Relaxed structures from a DFT study of a single Cu adatom at an A step (with a square microfacet) of Ru(0001)

They can include metastable forms and reference structures, such as a clean host or a free molecule. Learned potentials proposed many of the starting structures, and made any amorphous part.

A clean slab (Ru108, net moment 1.5 μB), relaxed in r2SCAN+rVV10 with the first 54 atoms held:
108
Lattice="8.0898 0 0 0 19.1606 0 0 0 24.5" pbc="T T F"
Ru 0 9.274 2
Ru 2.697 9.274 2
Ru 5.393 9.274 2
Ru 1.348 0.453 2.173
Ru 4.045 0.453 2.173
Ru 6.742 0.453 2.173
Ru 1.348 11.552 2.518
Ru 4.045 11.552 2.518
Ru 6.742 11.552 2.518
Ru 0 2.73 2.691
Ru 2.697 2.73 2.691
Ru 5.393 2.73 2.691
Ru 0 13.829 3.037
Ru 2.697 13.829 3.037
Ru 5.393 13.829 3.037
Ru 1.348 5.007 3.21
Ru 4.045 5.007 3.21
Ru 6.742 5.007 3.21
Ru 1.348 16.106 3.555
Ru 4.045 16.106 3.555
Ru 6.742 16.106 3.555
Ru 0 7.284 3.728
Ru 2.697 7.284 3.728
Ru 5.393 7.284 3.728
Ru 0 18.383 4.073
Ru 2.697 18.383 4.073
Ru 5.393 18.383 4.073
Ru 1.348 9.561 4.246
Ru 4.045 9.561 4.246
Ru 6.742 9.561 4.246
Ru 1.348 1.499 4.592
Ru 4.045 1.499 4.592
Ru 6.742 1.499 4.592
Ru 0 11.838 4.765
Ru 2.697 11.838 4.765
Ru 5.393 11.838 4.765
Ru 0 3.776 5.11
Ru 2.697 3.776 5.11
Ru 5.393 3.776 5.11
Ru 1.348 14.116 5.283
Ru 4.045 14.116 5.283
Ru 6.742 14.116 5.283
Ru 1.348 6.053 5.629
Ru 4.045 6.053 5.629
Ru 6.742 6.053 5.629
Ru 0 16.393 5.801
Ru 2.697 16.393 5.801
Ru 5.393 16.393 5.801
Ru 0 8.33 6.147
Ru 2.697 8.33 6.147
Ru 5.393 8.33 6.147
Ru 1.348 18.67 6.32
Ru 4.045 18.67 6.32
Ru 6.742 18.67 6.32
Ru 1.349 10.617 6.661
Ru 4.045 10.618 6.661
Ru 6.741 10.617 6.661
Ru 0 1.806 6.841
Ru 2.696 1.806 6.841
Ru 5.393 1.806 6.841
Ru 0 12.895 7.178
Ru 2.697 12.895 7.178
Ru 5.393 12.895 7.178
Ru 1.349 4.066 7.355
Ru 4.045 4.067 7.355
Ru 6.741 4.066 7.355
Ru 1.348 15.171 7.713
Ru 4.045 15.171 7.713
Ru 6.742 15.171 7.713
Ru 0 6.341 7.881
Ru 2.697 6.341 7.88
Ru 5.393 6.341 7.88
Ru 0 17.438 8.203
Ru 2.697 17.438 8.203
Ru 5.393 17.438 8.203
Ru 1.348 8.615 8.389
Ru 4.045 8.615 8.388
Ru 6.742 8.615 8.389
Ru 1.348 0.559 8.73
Ru 4.045 0.559 8.73
Ru 6.742 0.559 8.73
Ru 0 10.93 8.938
Ru 2.696 10.93 8.939
Ru 5.393 10.93 8.939
Ru 0 2.875 9.263
Ru 2.697 2.874 9.264
Ru 5.393 2.874 9.264
Ru 1.349 13.189 9.364
Ru 4.045 13.189 9.363
Ru 6.741 13.189 9.364
Ru 1.348 5.106 9.704
Ru 4.045 5.106 9.704
Ru 6.742 5.106 9.704
Ru 2.697 15.45 9.872
Ru 5.393 15.45 9.872
Ru 0 15.45 9.872
Ru 0 7.429 10.21
Ru 2.696 7.429 10.21
Ru 5.393 7.429 10.21
Ru 1.349 17.762 10.381
Ru 4.045 17.765 10.381
Ru 6.741 17.762 10.381
Ru 1.349 9.585 10.688
Ru 4.045 9.584 10.687
Ru 6.741 9.585 10.688
Ru 0 0.761 10.853
Ru 2.697 0.761 10.852
Ru 5.393 0.761 10.852

A clean slab (Ru108), relaxed in PBEsol with the first 54 atoms held:
108
Lattice="8.0733 0 0 0 19.1215 0 0 0 24.45" pbc="T T F"
Ru 0 9.256 1.996
Ru 2.691 9.256 1.996
Ru 5.382 9.256 1.996
Ru 1.346 0.452 2.168
Ru 4.037 0.452 2.168
Ru 6.728 0.452 2.168
Ru 1.346 11.528 2.513
Ru 4.037 11.528 2.513
Ru 6.728 11.528 2.513
Ru 0 2.725 2.686
Ru 2.691 2.725 2.686
Ru 5.382 2.725 2.686
Ru 0 13.8 3.03
Ru 2.691 13.8 3.03
Ru 5.382 13.8 3.03
Ru 1.346 4.997 3.203
Ru 4.037 4.997 3.203
Ru 6.728 4.997 3.203
Ru 1.346 16.073 3.548
Ru 4.037 16.073 3.548
Ru 6.728 16.073 3.548
Ru 0 7.269 3.72
Ru 2.691 7.269 3.72
Ru 5.382 7.269 3.72
Ru 0 18.345 4.065
Ru 2.691 18.345 4.065
Ru 5.382 18.345 4.065
Ru 1.346 9.542 4.238
Ru 4.037 9.542 4.238
Ru 6.728 9.542 4.238
Ru 1.346 1.496 4.582
Ru 4.037 1.496 4.582
Ru 6.728 1.496 4.582
Ru 0 11.814 4.755
Ru 2.691 11.814 4.755
Ru 5.382 11.814 4.755
Ru 0 3.769 5.1
Ru 2.691 3.769 5.1
Ru 5.382 3.769 5.1
Ru 1.346 14.087 5.272
Ru 4.037 14.087 5.272
Ru 6.728 14.087 5.272
Ru 1.346 6.041 5.617
Ru 4.037 6.041 5.617
Ru 6.728 6.041 5.617
Ru 0 16.359 5.79
Ru 2.691 16.359 5.79
Ru 5.382 16.359 5.79
Ru 0 8.313 6.135
Ru 2.691 8.313 6.135
Ru 5.382 8.313 6.135
Ru 1.346 18.632 6.307
Ru 4.037 18.632 6.307
Ru 6.728 18.632 6.307
Ru 1.346 10.595 6.648
Ru 4.037 10.595 6.648
Ru 6.728 10.595 6.648
Ru 0 1.801 6.827
Ru 2.691 1.801 6.827
Ru 5.382 1.801 6.827
Ru 0 12.867 7.166
Ru 2.691 12.867 7.166
Ru 5.382 12.867 7.166
Ru 1.346 4.057 7.343
Ru 4.037 4.057 7.343
Ru 6.728 4.057 7.343
Ru 1.346 15.138 7.697
Ru 4.037 15.138 7.697
Ru 6.728 15.138 7.697
Ru 0 6.326 7.866
Ru 2.691 6.326 7.866
Ru 5.382 6.326 7.866
Ru 0 17.401 8.187
Ru 2.691 17.401 8.187
Ru 5.382 17.401 8.187
Ru 1.346 8.596 8.373
Ru 4.037 8.596 8.373
Ru 6.728 8.596 8.373
Ru 1.346 0.558 8.711
Ru 4.037 0.558 8.711
Ru 6.728 0.558 8.711
Ru 0 10.906 8.921
Ru 2.691 10.906 8.921
Ru 5.382 10.906 8.921
Ru 0 2.864 9.249
Ru 2.691 2.864 9.249
Ru 5.382 2.864 9.249
Ru 1.346 13.163 9.35
Ru 4.037 13.163 9.35
Ru 6.728 13.163 9.35
Ru 1.346 5.096 9.687
Ru 4.037 5.096 9.687
Ru 6.728 5.096 9.687
Ru 0 15.418 9.854
Ru 2.691 15.418 9.854
Ru 5.382 15.418 9.854
Ru 0 7.408 10.191
Ru 2.691 7.408 10.191
Ru 5.382 7.408 10.191
Ru 1.346 17.723 10.36
Ru 4.037 17.723 10.36
Ru 6.728 17.723 10.36
Ru 1.346 9.561 10.666
Ru 4.037 9.561 10.666
Ru 6.728 9.561 10.666
Ru 0 0.753 10.828
Ru 2.691 0.753 10.828
Ru 5.382 0.753 10.828

A clean slab (Ru108), relaxed in RPBE with the first 54 atoms held:
108
Lattice="8.2032 0 0 0 19.4292 0 0 0 24.8435" pbc="T T F"
Ru 0 9.405 2.028
Ru 2.734 9.405 2.028
Ru 5.469 9.405 2.028
Ru 1.367 0.46 2.203
Ru 4.102 0.46 2.203
Ru 6.836 0.46 2.203
Ru 1.367 11.714 2.554
Ru 4.102 11.714 2.554
Ru 6.836 11.714 2.554
Ru 0 2.769 2.729
Ru 2.734 2.769 2.729
Ru 5.469 2.769 2.729
Ru 0 14.023 3.079
Ru 2.734 14.023 3.079
Ru 5.469 14.023 3.079
Ru 1.367 5.077 3.255
Ru 4.102 5.077 3.255
Ru 6.836 5.077 3.255
Ru 1.367 16.331 3.605
Ru 4.102 16.331 3.605
Ru 6.836 16.331 3.605
Ru 0 7.386 3.78
Ru 2.734 7.386 3.78
Ru 5.469 7.386 3.78
Ru 0 18.64 4.131
Ru 2.734 18.64 4.131
Ru 5.469 18.64 4.131
Ru 1.367 9.695 4.306
Ru 4.102 9.695 4.306
Ru 6.836 9.695 4.306
Ru 1.367 1.52 4.656
Ru 4.102 1.52 4.656
Ru 6.836 1.52 4.656
Ru 0 12.005 4.832
Ru 2.734 12.005 4.832
Ru 5.469 12.005 4.832
Ru 0 3.829 5.182
Ru 2.734 3.829 5.182
Ru 5.469 3.829 5.182
Ru 1.367 14.313 5.357
Ru 4.102 14.313 5.357
Ru 6.836 14.313 5.357
Ru 1.367 6.138 5.707
Ru 4.102 6.138 5.707
Ru 6.836 6.138 5.707
Ru 0 16.622 5.883
Ru 2.734 16.622 5.883
Ru 5.469 16.622 5.883
Ru 0 8.447 6.233
Ru 2.734 8.447 6.233
Ru 5.469 8.447 6.233
Ru 1.367 18.931 6.408
Ru 4.102 18.931 6.408
Ru 6.836 18.931 6.408
Ru 1.367 10.767 6.752
Ru 4.102 10.767 6.752
Ru 6.836 10.767 6.752
Ru 0 1.83 6.935
Ru 2.734 1.83 6.935
Ru 5.469 1.83 6.935
Ru 0 13.075 7.279
Ru 2.734 13.075 7.279
Ru 5.469 13.075 7.279
Ru 1.367 4.124 7.457
Ru 4.102 4.124 7.457
Ru 6.836 4.124 7.457
Ru 1.367 15.383 7.821
Ru 4.102 15.383 7.821
Ru 6.836 15.383 7.821
Ru 0 6.429 7.992
Ru 2.734 6.429 7.992
Ru 5.469 6.429 7.992
Ru 0 17.682 8.317
Ru 2.734 17.682 8.317
Ru 5.469 17.682 8.317
Ru 1.367 8.734 8.507
Ru 4.102 8.734 8.507
Ru 6.836 8.734 8.507
Ru 1.367 0.568 8.854
Ru 4.102 0.568 8.854
Ru 6.836 0.568 8.854
Ru 0 11.081 9.062
Ru 2.734 11.081 9.062
Ru 5.469 11.081 9.062
Ru 0 2.913 9.387
Ru 2.734 2.913 9.387
Ru 5.469 2.913 9.387
Ru 1.367 13.375 9.491
Ru 4.102 13.375 9.491
Ru 6.836 13.375 9.491
Ru 1.367 5.177 9.836
Ru 4.102 5.177 9.836
Ru 6.836 5.177 9.836
Ru 0 15.666 10.007
Ru 2.734 15.666 10.007
Ru 5.469 15.666 10.007
Ru 0 7.532 10.351
Ru 2.734 7.532 10.351
Ru 5.469 7.532 10.351
Ru 1.367 18.01 10.522
Ru 4.102 18.01 10.522
Ru 6.836 18.01 10.522
Ru 1.367 9.715 10.837
Ru 4.102 9.715 10.837
Ru 6.836 9.715 10.837
Ru 0 0.761 11.005
Ru 2.734 0.761 11.005
Ru 5.469 0.761 11.005
